Relaxed structures from a DFT study of these cases:
- tetrakis(ethylmethylamido)hafnium adsorbed on a full inhibitor layer of acetylacetone (enol) (bound by Hacac → C5H7O2* + ½ H2; 2.7 per nm²) on bare Cu(111)
- the reaction [C5H7O2]* + Hf(NEtMe)4 → NEtMe* + [C5H7O2]Hf(NEtMe)3* (Hf(NEtMe)4 = tetrakis(ethylmethylamido)hafnium) at a full inhibitor layer of acetylacetone (enol) (bound by Hacac → C5H7O2* + ½ H2; 2.7 per nm²) on bare Cu(111)
- the reaction Hf(NEtMe)4 → Hf(NEtMe)3* + NEtMe* (Hf(NEtMe)4 = tetrakis(ethylmethylamido)hafnium) at a full inhibitor layer of acetylacetone (enol) (bound by Hacac → C5H7O2* + ½ H2; 2.7 per nm²) on bare Cu(111)
- the reaction Hf(NEtMe)4 → C12H31HfN4* + H* (by C-H scission; Hf(NEtMe)4 = tetrakis(ethylmethylamido)hafnium) at a full inhibitor layer of acetylacetone (enol) (bound by Hacac → C5H7O2* + ½ H2; 2.7 per nm²) on bare Cu(111)
- tetrakis(ethylmethylamido)hafnium adsorbed on a full inhibitor layer of acetylacetone (enol) (bound by Hacac → C5H7O2* + ½ H2; 2.7 per nm²), less one molecule per cell, on bare Cu(111)
- the reaction [C5H7O2]* + Hf(NEtMe)4 → NEtMe* + [C5H7O2]Hf(NEtMe)3* (Hf(NEtMe)4 = tetrakis(ethylmethylamido)hafnium) at a full inhibitor layer of acetylacetone (enol) (bound by Hacac → C5H7O2* + ½ H2; 2.7 per nm²), less one molecule per cell, on bare Cu(111)
- the reaction Hf(NEtMe)4 → C12H31HfN4* + H* (by C-H scission; Hf(NEtMe)4 = tetrakis(ethylmethylamido)hafnium) at a full inhibitor layer of acetylacetone (enol) (bound by Hacac → C5H7O2* + ½ H2; 2.7 per nm²), less one molecule per cell, on bare Cu(111)
- the reaction Hf(NEtMe)4 → Hf(NEtMe)3* + NEtMe* (Hf(NEtMe)4 = tetrakis(ethylmethylamido)hafnium) at a full inhibitor layer of acetylacetone (enol) (bound by Hacac → C5H7O2* + ½ H2; 2.7 per nm²), less one molecule per cell, on bare Cu(111)

They can include metastable forms and reference structures, such as a clean host or a free molecule. Learned potentials proposed many of the starting structures, and made any amorphous part.

A slab (C15Cu108H21O6), relaxed in r2SCAN+rVV10 with the first 54 atoms held:
150
Lattice="13.0813 0 0 -6.5407 11.3288 0 0 0 25" pbc="T T F"
Cu 2.907 0 6
Cu 7.267 0 6
Cu 11.628 0 6
Cu 0.727 1.259 6
Cu 5.087 1.259 6
Cu 9.448 1.259 6
Cu -1.454 2.518 6
Cu 2.907 2.518 6
Cu 7.267 2.518 6
Cu 0.727 3.776 6
Cu 5.087 3.776 6
Cu 9.448 3.776 6
Cu -1.454 5.035 6
Cu 2.907 5.035 6
Cu 7.267 5.035 6
Cu -3.634 6.294 6
Cu 0.727 6.294 6
Cu 5.087 6.294 6
Cu -1.454 7.553 6
Cu 2.907 7.553 6
Cu 7.267 7.553 6
Cu -3.634 8.811 6
Cu 0.727 8.811 6
Cu 5.087 8.811 6
Cu -5.814 10.07 6
Cu -1.453 10.07 6
Cu 2.907 10.07 6
Cu 1.454 0 8.056
Cu 5.814 0 8.056
Cu 10.174 0 8.056
Cu -0.727 1.259 8.056
Cu 3.634 1.259 8.056
Cu 7.994 1.259 8.056
Cu 1.454 2.518 8.056
Cu 5.814 2.518 8.056
Cu 10.174 2.518 8.056
Cu -0.727 3.776 8.056
Cu 3.634 3.776 8.056
Cu 7.994 3.776 8.056
Cu -2.907 5.035 8.056
Cu 1.454 5.035 8.056
Cu 5.814 5.035 8.056
Cu -0.727 6.294 8.056
Cu 3.634 6.294 8.056
Cu 7.994 6.294 8.056
Cu -2.907 7.553 8.056
Cu 1.454 7.553 8.056
Cu 5.814 7.553 8.056
Cu -5.087 8.811 8.056
Cu -0.727 8.811 8.056
Cu 3.634 8.811 8.056
Cu -2.907 10.07 8.056
Cu 1.454 10.07 8.056
Cu 5.814 10.07 8.056
Cu 6.54 1.243 10.092
Cu 2.174 1.255 10.071
Cu 10.889 1.262 10.128
Cu -0.021 2.508 10.094
Cu 4.354 2.503 10.083
Cu 8.714 2.502 10.114
Cu 2.186 3.765 10.074
Cu 6.539 3.761 10.104
Cu 10.887 3.77 10.149
Cu -0.022 5.021 10.099
Cu 4.361 5.02 10.085
Cu 8.709 5.019 10.102
Cu -2.191 6.273 10.14
Cu 2.187 6.279 10.077
Cu 6.546 6.301 10.124
Cu -0.014 7.538 10.098
Cu 4.352 7.537 10.086
Cu 8.713 7.553 10.148
Cu 2.175 8.796 10.08
Cu 6.531 8.798 10.095
Cu -4.358 10.045 10.101
Cu -0.031 10.044 10.111
Cu 4.35 10.058 10.079
Cu -2.18 11.299 10.102
Cu 2.178 11.318 10.1
Cu 6.53 11.323 10.072
Cu -2.194 8.785 10.174
Cu 2.879 0.038 12.076
Cu 0.739 1.236 12.114
Cu 5.063 1.252 12.12
Cu 2.907 2.503 12.132
Cu 7.176 2.481 12.139
Cu 0.798 3.749 12.076
Cu 5.045 3.755 12.142
Cu 9.392 3.763 12.127
Cu 2.916 5.012 12.137
Cu 7.162 5.02 12.134
Cu 0.803 6.268 12.08
Cu 5.037 6.276 12.135
Cu 9.413 6.296 12.118
Cu 2.906 7.532 12.137
Cu 0.756 8.793 12.118
Cu 5.033 8.8 12.112
Cu 2.896 10.025 12.134
Cu 7.222 10.105 12.073
Cu 0.704 11.285 12.109
Cu 5.078 11.282 12.125
Cu 9.443 1.154 12.166
Cu 11.666 2.434 12.184
Cu -1.411 4.99 12.187
Cu -1.396 7.527 12.174
Cu 7.163 7.553 12.195
Cu -3.647 8.82 12.216
Cu -1.429 10.082 12.234
O 8.819 2.413 13.677
O 8.877 5.166 13.776
O -1.417 3.601 13.872
O -1.359 6.366 13.877
O 8.074 8.373 13.87
O -2.504 9.542 13.951
H 0.536 2.009 14.849
H 5.783 9.573 14.765
H 4.501 0.739 14.861
C -0.699 3.722 14.925
C -0.656 6.215 14.936
H 0.534 7.959 14.87
C -5.24 9.113 14.89
C -2.988 10.181 14.948
C 8.867 2.5 14.962
C 8.996 4.982 15.035
H 9.701 0.586 15.336
H -3.382 6.968 15.344
H 7.956 0.645 15.419
C -4.283 9.972 15.446
C -0.199 2.451 15.537
C -0.347 4.96 15.479
H 6.115 8.021 15.505
C 6.46 9.056 15.46
H 12.062 1.734 15.616
C 8.938 3.713 15.637
C -0.145 7.465 15.578
C -2.11 11.226 15.564
C 8.863 1.196 15.69
H -0.978 8.154 15.737
H -1.098 10.833 15.681
C 9.172 6.193 15.898
H 8.183 6.588 16.153
H -4.584 10.558 16.305
H 0.259 4.946 16.375
H 6.39 9.527 16.44
H 4.05 0.263 16.516
H 0.268 2.602 16.509
H 0.379 7.279 16.513
H 9.01 3.677 16.716
H 8.914 1.314 16.771
H -3.388 5.955 16.825

A slab (C15Cu108H21O6), relaxed in r2SCAN+rVV10 with the first 54 atoms held:
150
Lattice="13.0813 0 0 -6.5407 11.3288 0 0 0 25" pbc="T T F"
Cu 2.907 0 6
Cu 7.267 0 6
Cu 11.628 0 6
Cu 0.727 1.259 6
Cu 5.087 1.259 6
Cu 9.448 1.259 6
Cu -1.454 2.518 6
Cu 2.907 2.518 6
Cu 7.267 2.518 6
Cu 0.727 3.776 6
Cu 5.087 3.776 6
Cu 9.448 3.776 6
Cu -1.454 5.035 6
Cu 2.907 5.035 6
Cu 7.267 5.035 6
Cu -3.634 6.294 6
Cu 0.727 6.294 6
Cu 5.087 6.294 6
Cu -1.454 7.553 6
Cu 2.907 7.553 6
Cu 7.267 7.553 6
Cu -3.634 8.811 6
Cu 0.727 8.811 6
Cu 5.087 8.811 6
Cu -5.814 10.07 6
Cu -1.453 10.07 6
Cu 2.907 10.07 6
Cu 1.454 0 8.056
Cu 5.814 0 8.056
Cu 10.174 0 8.056
Cu -0.727 1.259 8.056
Cu 3.634 1.259 8.056
Cu 7.994 1.259 8.056
Cu 1.454 2.518 8.056
Cu 5.814 2.518 8.056
Cu 10.174 2.518 8.056
Cu -0.727 3.776 8.056
Cu 3.634 3.776 8.056
Cu 7.994 3.776 8.056
Cu -2.907 5.035 8.056
Cu 1.454 5.035 8.056
Cu 5.814 5.035 8.056
Cu -0.727 6.294 8.056
Cu 3.634 6.294 8.056
Cu 7.994 6.294 8.056
Cu -2.907 7.553 8.056
Cu 1.454 7.553 8.056
Cu 5.814 7.553 8.056
Cu -5.087 8.811 8.056
Cu -0.727 8.811 8.056
Cu 3.634 8.811 8.056
Cu -2.907 10.07 8.056
Cu 1.454 10.07 8.056
Cu 5.814 10.07 8.056
Cu 13.076 0 10.139
Cu 2.167 1.244 10.14
Cu 10.904 1.239 10.098
Cu 6.553 1.256 10.103
Cu 0.009 2.494 10.1
Cu 4.332 2.497 10.108
Cu 8.71 2.513 10.101
Cu 2.179 3.753 10.109
Cu 6.538 3.757 10.102
Cu 10.882 3.771 10.091
Cu -0.006 5.031 10.071
Cu 4.348 5.018 10.08
Cu 8.707 5.027 10.129
Cu -2.208 6.282 10.112
Cu 2.174 6.282 10.09
Cu 6.532 6.281 10.124
Cu 0.002 7.538 10.08
Cu 4.342 7.535 10.078
Cu -2.193 8.803 10.124
Cu 2.177 8.799 10.088
Cu 6.524 8.793 10.082
Cu -4.367 10.048 10.089
Cu -0.012 10.052 10.108
Cu 4.364 10.081 10.115
Cu -2.175 11.308 10.086
Cu 2.175 11.31 10.078
Cu 8.71 7.537 10.153
Cu 9.446 1.207 12.092
Cu 5.113 1.26 12.091
Cu 11.619 2.523 12.082
Cu 9.508 3.73 12.136
Cu 0.706 3.803 12.093
Cu 5.042 3.77 12.111
Cu -1.421 5.011 12.117
Cu 2.884 5.036 12.132
Cu 7.185 5.046 12.146
Cu 0.73 6.279 12.135
Cu 5.015 6.268 12.133
Cu -1.398 7.517 12.104
Cu 2.877 7.53 12.142
Cu 0.741 8.781 12.143
Cu 5.004 8.775 12.093
Cu 2.878 10.039 12.14
Cu 7.238 10.048 12.066
Cu -3.611 11.318 12.075
Cu 0.749 11.303 12.134
Cu 0.715 1.26 12.207
Cu 2.926 2.536 12.224
Cu 7.24 2.455 12.173
Cu 9.471 6.242 12.198
Cu 7.157 7.493 12.16
Cu -3.584 8.75 12.156
Cu -1.363 10.059 12.182
Cu 5.031 11.292 12.226
O 8.024 3.755 13.644
O 7.843 8.791 13.641
O -2.918 10.18 13.706
O 12.686 0.415 13.933
O 2.006 1.783 13.935
O 9.403 6.259 14.185
H 10.387 1.494 14.876
C 8.139 3.641 14.936
C 7.794 9.033 14.906
C -3.208 10.376 14.944
C -0.63 1.104 14.987
H 7.84 1.538 15.027
C 1.54 2.325 14.999
H 2.297 4.297 14.95
H 4.418 0.837 15.16
H 5.718 8.718 15.155
H 6.398 2.493 15.281
C 9.466 5.741 15.324
C 7.466 2.442 15.52
H 6.714 7.326 15.531
C 11.076 0.989 15.567
C 0.301 1.984 15.557
H 3.413 3.13 15.631
C 2.36 3.419 15.608
C 6.653 8.414 15.638
C -4.34 9.828 15.554
H 4.229 11.27 15.601
C 8.834 4.534 15.728
H -1.26 10.738 15.706
C -2.242 11.223 15.704
H -2.426 7.402 15.953
C -2.815 6.476 16.371
H 0 2.509 16.453
H 10.989 1.448 16.551
H 7.6 2.365 16.598
H 2.021 3.698 16.604
H -4.486 10.023 16.607
H 3.98 0.091 16.727
H -1.983 5.851 16.706
H 6.633 8.681 16.693
H 8.908 4.287 16.78
H -3.429 6.697 17.247

A slab (C27Cu108H53HfN4O6), relaxed in r2SCAN+rVV10 with the first 54 atoms held:
199
Lattice="13.0813 0 0 -6.5407 11.3288 0 0 0 30" pbc="T T F"
Cu 2.907 0 6
Cu 7.267 0 6
Cu 11.628 0 6
Cu 0.727 1.259 6
Cu 5.087 1.259 6
Cu 9.448 1.259 6
Cu -1.454 2.518 6
Cu 2.907 2.518 6
Cu 7.267 2.518 6
Cu 0.727 3.776 6
Cu 5.087 3.776 6
Cu 9.448 3.776 6
Cu -1.454 5.035 6
Cu 2.907 5.035 6
Cu 7.267 5.035 6
Cu -3.634 6.294 6
Cu 0.727 6.294 6
Cu 5.087 6.294 6
Cu -1.454 7.553 6
Cu 2.907 7.553 6
Cu 7.267 7.553 6
Cu -3.634 8.811 6
Cu 0.727 8.811 6
Cu 5.087 8.811 6
Cu -5.814 10.07 6
Cu -1.453 10.07 6
Cu 2.907 10.07 6
Cu 1.454 0 8.056
Cu 5.814 0 8.056
Cu 10.174 0 8.056
Cu -0.727 1.259 8.056
Cu 3.634 1.259 8.056
Cu 7.994 1.259 8.056
Cu 1.454 2.518 8.056
Cu 5.814 2.518 8.056
Cu 10.174 2.518 8.056
Cu -0.727 3.776 8.056
Cu 3.634 3.776 8.056
Cu 7.994 3.776 8.056
Cu -2.907 5.035 8.056
Cu 1.454 5.035 8.056
Cu 5.814 5.035 8.056
Cu -0.727 6.294 8.056
Cu 3.634 6.294 8.056
Cu 7.994 6.294 8.056
Cu -2.907 7.553 8.056
Cu 1.454 7.553 8.056
Cu 5.814 7.553 8.056
Cu -5.087 8.811 8.056
Cu -0.727 8.811 8.056
Cu 3.634 8.811 8.056
Cu -2.907 10.07 8.056
Cu 1.454 10.07 8.056
Cu 5.814 10.07 8.056
Cu 2.163 1.225 10.14
Cu 10.927 1.244 10.117
Cu 6.54 1.257 10.077
Cu 0.005 2.513 10.149
Cu 4.341 2.499 10.053
Cu 8.716 2.52 10.088
Cu 2.17 3.783 10.101
Cu 6.542 3.771 10.077
Cu 10.9 3.753 10.115
Cu 0.002 5.037 10.082
Cu 4.33 5.033 10.09
Cu 8.715 5.029 10.119
Cu -2.208 6.268 10.097
Cu 2.176 6.276 10.105
Cu 6.532 6.295 10.109
Cu 0.018 7.539 10.116
Cu 4.324 7.549 10.076
Cu 8.713 7.53 10.131
Cu -2.19 8.796 10.092
Cu 2.137 8.784 10.138
Cu 6.533 8.81 10.087
Cu -0.001 10.03 10.098
Cu -4.366 10.067 10.109
Cu 4.365 10.076 10.095
Cu -2.192 11.285 10.131
Cu 2.188 11.306 10.057
Cu 13.069 0.011 10.157
Cu 7.289 0.018 12.03
Cu 9.429 1.209 12.031
Cu 5.058 3.763 12.043
Cu -1.444 7.472 12.044
Cu 5.088 1.277 12.057
Cu 2.909 2.534 12.07
Cu 7.229 2.486 12.14
Cu 9.478 3.765 12.114
Cu -1.401 5.026 12.111
Cu 7.194 5.062 12.118
Cu 5.041 6.293 12.101
Cu 7.2 7.525 12.143
Cu -3.572 8.789 12.095
Cu 5.019 8.752 12.086
Cu 2.875 10.028 12.091
Cu 7.229 10.088 12.093
Cu 2.926 0.001 12.222
Cu 0.735 1.293 12.247
Cu -1.43 2.546 12.177
Cu 0.756 3.824 12.162
Cu 2.912 5.039 12.245
Cu 9.443 6.247 12.221
Cu 0.752 6.274 12.214
Cu 2.863 7.528 12.198
Cu -1.422 10.029 12.151
Cu 5.068 11.229 12.244
Cu 0.739 8.782 12.419
O -5.017 8.897 13.608
O 7.954 3.703 13.698
N -0.535 9.448 13.844
O 10.791 2.176 14.011
H -1.593 7.616 14.079
H 0.557 11.205 14.102
O 9.524 6.152 14.244
O -3.343 11.273 14.228
H 4.206 2.92 14.292
C 5.177 11.311 14.327
C 10.652 0.96 14.357
O 0.653 1.277 14.373
C -0.239 10.658 14.63
H -1.109 11.326 14.628
H 8.57 1.199 14.71
H 5.497 4.932 14.658
C -1.227 8.467 14.669
H 2.502 2.897 14.77
Hf 1.707 5.898 14.832
H 4.677 6.454 14.838
H 4.858 10.403 14.836
H 6.546 2.037 14.884
N 3.418 4.794 14.861
H 5.887 8.316 14.929
H 3.314 8.514 14.899
C 7.88 8.977 14.887
H 2.609 10.855 14.893
C -0.176 0.575 14.957
C 3.47 3.354 14.992
C 7.807 3.769 14.977
C 9.388 0.575 15.051
H -1.324 4.803 15.079
H 7.054 7.034 15.137
H -0.684 3.19 15.201
C 4.683 5.425 15.213
H -2.109 8.891 15.164
C 9.239 5.797 15.415
H -0.569 8.045 15.448
C 6.833 8.066 15.424
C -3.634 10.89 15.384
C 6.921 2.742 15.627
C -0.771 4.133 15.746
C -4.52 9.839 15.726
C 8.402 4.721 15.789
H 3.767 3.048 16.002
N 0.564 4.683 15.969
C 3.172 8.368 15.979
H 9.531 0.737 16.129
H 6.072 3.227 16.104
H 0.976 9.639 16.08
C 0.201 10.401 16.056
N 2.188 7.333 16.233
H 4.455 0.764 16.266
H 7.462 2.208 16.409
H -3.558 7.661 16.414
H 4.146 8.114 16.426
H 2.88 9.337 16.401
C 3.497 0.332 16.544
C -0.177 0.469 16.462
C -3.25 6.621 16.533
H -2.162 6.607 16.452
H 6.715 8.135 16.505
H 0.587 11.316 16.509
C 4.97 5.429 16.712
H -0.625 10.052 16.676
H 2.828 1.162 16.79
H 12.134 1.158 16.824
H 1.272 2.894 16.841
H 10.505 3.575 16.759
H -4.725 9.724 16.783
H 6.077 10.797 16.786
H 0.777 0.749 16.9
H 8.222 4.606 16.851
H 5.994 5.753 16.907
C -1.566 3.887 17.024
C 1.261 3.975 17.033
H 2.295 4.31 17.114
H 4.849 4.439 17.157
H 4.284 6.099 17.225
H -2.931 11.042 17.435
H -3.541 6.263 17.52
H -1.119 3.101 17.635
H -1.63 4.783 17.644
C 1.95 7.18 17.669
H 1.496 6.208 17.848
H 0.058 8.212 17.898
H 0.792 4.136 18.011
H 2.918 7.179 18.198
H 1.457 9.237 18.242
C 1.059 8.226 18.332
H 0.972 7.997 19.397

A slab (C27Cu108H53HfN4O6), relaxed in r2SCAN+rVV10 with the first 54 atoms held:
199
Lattice="13.0813 0 0 -6.5407 11.3288 0 0 0 30" pbc="T T F"
Cu 2.907 0 6
Cu 7.267 0 6
Cu 11.628 0 6
Cu 0.727 1.259 6
Cu 5.087 1.259 6
Cu 9.448 1.259 6
Cu -1.454 2.518 6
Cu 2.907 2.518 6
Cu 7.267 2.518 6
Cu 0.727 3.776 6
Cu 5.087 3.776 6
Cu 9.448 3.776 6
Cu -1.454 5.035 6
Cu 2.907 5.035 6
Cu 7.267 5.035 6
Cu -3.634 6.294 6
Cu 0.727 6.294 6
Cu 5.087 6.294 6
Cu -1.454 7.553 6
Cu 2.907 7.553 6
Cu 7.267 7.553 6
Cu -3.634 8.811 6
Cu 0.727 8.811 6
Cu 5.087 8.811 6
Cu -5.814 10.07 6
Cu -1.453 10.07 6
Cu 2.907 10.07 6
Cu 1.454 0 8.056
Cu 5.814 0 8.056
Cu 10.174 0 8.056
Cu -0.727 1.259 8.056
Cu 3.634 1.259 8.056
Cu 7.994 1.259 8.056
Cu 1.454 2.518 8.056
Cu 5.814 2.518 8.056
Cu 10.174 2.518 8.056
Cu -0.727 3.776 8.056
Cu 3.634 3.776 8.056
Cu 7.994 3.776 8.056
Cu -2.907 5.035 8.056
Cu 1.454 5.035 8.056
Cu 5.814 5.035 8.056
Cu -0.727 6.294 8.056
Cu 3.634 6.294 8.056
Cu 7.994 6.294 8.056
Cu -2.907 7.553 8.056
Cu 1.454 7.553 8.056
Cu 5.814 7.553 8.056
Cu -5.087 8.811 8.056
Cu -0.727 8.811 8.056
Cu 3.634 8.811 8.056
Cu -2.907 10.07 8.056
Cu 1.454 10.07 8.056
Cu 5.814 10.07 8.056
Cu 2.164 1.226 10.139
Cu 10.925 1.243 10.116
Cu 6.539 1.256 10.079
Cu 0.003 2.511 10.142
Cu 4.342 2.498 10.055
Cu 8.715 2.52 10.088
Cu 2.172 3.785 10.107
Cu 6.54 3.771 10.077
Cu 10.899 3.754 10.114
Cu 0 5.038 10.077
Cu 4.327 5.032 10.096
Cu 8.714 5.03 10.118
Cu -2.209 6.27 10.097
Cu 2.179 6.272 10.111
Cu 6.532 6.295 10.107
Cu 0.016 7.542 10.111
Cu 8.713 7.531 10.131
Cu 4.322 7.55 10.075
Cu -2.191 8.797 10.094
Cu 2.135 8.783 10.138
Cu 6.532 8.81 10.087
Cu -0.002 10.029 10.102
Cu -4.367 10.068 10.109
Cu 4.362 10.075 10.096
Cu -2.191 11.284 10.133
Cu 2.186 11.305 10.057
Cu 13.068 0.009 10.155
Cu 7.288 0.015 12.032
Cu 9.426 1.209 12.03
Cu 5.058 3.76 12.046
Cu -1.444 7.475 12.046
Cu 5.088 1.276 12.062
Cu 2.913 2.532 12.072
Cu 7.227 2.485 12.14
Cu 0.75 3.823 12.145
Cu 9.475 3.766 12.113
Cu -1.406 5.028 12.106
Cu 7.193 5.064 12.115
Cu 5.041 6.297 12.095
Cu 7.201 7.529 12.143
Cu -3.573 8.791 12.097
Cu 5.017 8.754 12.087
Cu 2.872 10.027 12.093
Cu 7.227 10.088 12.092
Cu 2.927 0 12.219
Cu 0.734 1.293 12.234
Cu -1.433 2.547 12.172
Cu 9.443 6.25 12.219
Cu 0.744 6.279 12.189
Cu 2.86 7.53 12.198
Cu -1.419 10.027 12.16
Cu 5.064 11.229 12.246
Cu 2.915 5.035 12.29
Cu 0.741 8.779 12.447
O -5.016 8.908 13.614
O 7.937 3.714 13.694
N -0.538 9.456 13.863
O 10.796 2.193 14.013
H -1.604 7.627 14.1
H 0.523 11.233 14.115
O 9.504 6.152 14.239
O -3.347 11.284 14.225
O 0.657 1.278 14.34
C 5.174 11.327 14.329
C 10.651 0.979 14.359
H 4.014 2.879 14.381
H 5.417 4.863 14.585
H 8.569 1.231 14.709
H 4.677 6.43 14.733
C -1.228 8.475 14.689
C -0.25 10.664 14.653
H -1.134 11.312 14.673
H 2.303 2.994 14.806
N 3.332 4.838 14.783
Hf 1.664 6.029 14.791
H 4.857 10.424 14.849
C -0.175 0.598 14.944
H 6.539 2.037 14.867
H 5.884 8.335 14.937
H 3.476 8.503 14.915
C 7.877 8.995 14.892
H 2.596 10.88 14.868
C 9.382 0.597 15.045
C 3.29 3.406 15.025
C 7.787 3.777 14.974
H -1.415 4.692 14.953
C 4.63 5.409 15.13
H 7.05 7.051 15.136
H -0.539 3.203 15.17
H -2.103 8.905 15.194
C 9.223 5.799 15.412
C 6.831 8.081 15.429
C -3.641 10.912 15.383
H -0.569 8.048 15.465
C 6.885 2.755 15.611
C -0.797 4.141 15.668
C -4.529 9.863 15.73
C 8.389 4.721 15.789
N 0.426 4.899 15.917
H 6.014 3.242 16.048
C 3.253 8.396 15.985
H 9.52 0.74 16.126
H 3.54 3.161 16.065
H 1.062 9.713 16.054
C 0.229 10.411 16.069
H 4.433 0.82 16.247
N 2.157 7.465 16.183
C -0.17 0.538 16.45
H 7.4 2.237 16.422
H -2.176 6.605 16.449
H -3.562 7.672 16.389
H 3.004 9.394 16.371
H 7.095 0.016 16.532
C 3.491 0.36 16.539
C -3.266 6.632 16.523
H 4.177 8.088 16.493
H 6.715 8.146 16.511
H 10.551 3.32 16.623
C 4.926 5.432 16.627
H -0.556 9.989 16.698
H 2.806 1.17 16.807
H 12.116 1.206 16.795
H 5.964 5.719 16.803
H -4.737 9.754 16.787
H 6.125 10.867 16.806
H 0.774 0.872 16.872
C -1.605 3.815 16.921
H 8.213 4.603 16.851
H 1.257 3.302 17.04
C 1.148 4.395 17.081
H 4.769 4.46 17.098
H 2.153 4.821 17.129
H 4.274 6.143 17.129
H -2.905 11.065 17.421
H -1.863 4.708 17.49
H -3.568 6.291 17.513
C 1.575 7.581 17.521
H -1.06 3.15 17.592
H 0.695 6.936 17.568
H 1.211 8.608 17.665
H 0.647 4.651 18.023
H 2.816 6.222 18.706
C 2.5 7.266 18.696
H 3.395 7.892 18.686
H 1.974 7.465 19.632

A slab (C15Cu108H21O6), relaxed in r2SCAN+rVV10 with the first 54 atoms held:
150
Lattice="13.0813 0 0 -6.5407 11.3288 0 0 0 25" pbc="T T F"
Cu 2.907 0 6
Cu 7.267 0 6
Cu 11.628 0 6
Cu 0.727 1.259 6
Cu 5.087 1.259 6
Cu 9.448 1.259 6
Cu -1.454 2.518 6
Cu 2.907 2.518 6
Cu 7.267 2.518 6
Cu 0.727 3.776 6
Cu 5.087 3.776 6
Cu 9.448 3.776 6
Cu -1.454 5.035 6
Cu 2.907 5.035 6
Cu 7.267 5.035 6
Cu -3.634 6.294 6
Cu 0.727 6.294 6
Cu 5.087 6.294 6
Cu -1.454 7.553 6
Cu 2.907 7.553 6
Cu 7.267 7.553 6
Cu -3.634 8.811 6
Cu 0.727 8.811 6
Cu 5.087 8.811 6
Cu -5.814 10.07 6
Cu -1.453 10.07 6
Cu 2.907 10.07 6
Cu 1.454 0 8.056
Cu 5.814 0 8.056
Cu 10.174 0 8.056
Cu -0.727 1.259 8.056
Cu 3.634 1.259 8.056
Cu 7.994 1.259 8.056
Cu 1.454 2.518 8.056
Cu 5.814 2.518 8.056
Cu 10.174 2.518 8.056
Cu -0.727 3.776 8.056
Cu 3.634 3.776 8.056
Cu 7.994 3.776 8.056
Cu -2.907 5.035 8.056
Cu 1.454 5.035 8.056
Cu 5.814 5.035 8.056
Cu -0.727 6.294 8.056
Cu 3.634 6.294 8.056
Cu 7.994 6.294 8.056
Cu -2.907 7.553 8.056
Cu 1.454 7.553 8.056
Cu 5.814 7.553 8.056
Cu -5.087 8.811 8.056
Cu -0.727 8.811 8.056
Cu 3.634 8.811 8.056
Cu -2.907 10.07 8.056
Cu 1.454 10.07 8.056
Cu 5.814 10.07 8.056
Cu 0.002 0.01 10.093
Cu 2.162 1.259 10.099
Cu 6.543 1.252 10.108
Cu 10.89 1.258 10.111
Cu -0.02 2.509 10.13
Cu 4.358 2.496 10.079
Cu 8.712 2.504 10.133
Cu 2.179 3.766 10.083
Cu 6.535 3.758 10.1
Cu -0.018 5.025 10.11
Cu 4.358 5.022 10.082
Cu 8.707 5.012 10.094
Cu -2.188 6.268 10.087
Cu 2.183 6.279 10.088
Cu 6.544 6.292 10.129
Cu 0.006 7.538 10.075
Cu 4.349 7.536 10.084
Cu 8.71 7.555 10.131
Cu -2.2 8.805 10.132
Cu 2.172 8.794 10.078
Cu 6.531 8.793 10.096
Cu -4.361 10.047 10.104
Cu -0.025 10.048 10.116
Cu 4.348 10.053 10.069
Cu -2.177 11.299 10.102
Cu 2.181 11.323 10.105
Cu 10.897 3.752 10.154
Cu 2.898 0.021 12.082
Cu 5.066 1.244 12.121
Cu 2.924 2.52 12.119
Cu 9.435 3.746 12.124
Cu 0.776 3.8 12.107
Cu 5.036 3.764 12.109
Cu 2.91 5.028 12.141
Cu 7.2 5.056 12.135
Cu -3.633 6.292 12.069
Cu 0.761 6.291 12.138
Cu 5.044 6.276 12.134
Cu -1.4 7.514 12.067
Cu 2.902 7.527 12.14
Cu 0.748 8.775 12.127
Cu 5.046 8.778 12.118
Cu 2.891 10.008 12.114
Cu 7.238 10.079 12.079
Cu 5.079 11.232 12.063
Cu 0.72 11.287 12.132
Cu 0.762 1.243 12.184
Cu 9.417 1.179 12.169
Cu 7.193 2.44 12.172
Cu -1.415 2.45 12.209
Cu -1.365 5.023 12.19
Cu 7.201 7.528 12.204
Cu -3.621 8.797 12.198
Cu -1.405 10.061 12.227
O 7.89 3.735 13.69
O -2.716 4.852 13.739
O 10.449 1.701 13.887
O 8.147 8.377 13.863
O -2.477 9.583 13.921
O 0.158 1.859 14.032
H 2.476 10.906 14.745
H -4.91 11.019 14.831
C 10.606 0.96 14.926
C 0.013 1.043 15.001
C 8.004 3.733 14.975
C 10.331 4.584 14.991
C 8.471 7.962 15.032
H -0.265 8.517 15.01
C -2.331 8.955 15.023
H 7.063 6.38 15.097
H 6.504 2.273 15.353
H -0.768 3.99 15.362
C 9.367 0.321 15.473
C 11.841 0.67 15.513
H 5.963 3.927 15.502
H -1.03 5.722 15.495
C 1.259 0.423 15.561
H 8.576 1.068 15.562
C 9.168 4.128 15.631
C -3.362 8.206 15.615
H 2.037 1.182 15.665
C 6.801 3.259 15.726
C -1.467 4.749 15.734
C -0.98 9.036 15.662
H -0.657 10.078 15.703
C 7.42 7.179 15.755
H 6.562 7.832 15.939
H 11.832 0.009 16.369
H 2.993 11.161 16.432
H -5.449 11.243 16.51
H -3.169 7.766 16.584
H 9.201 4.012 16.707
H 7.773 6.759 16.695
H -0.952 8.591 16.656
H 6.962 3.222 16.802
H -1.583 4.635 16.811
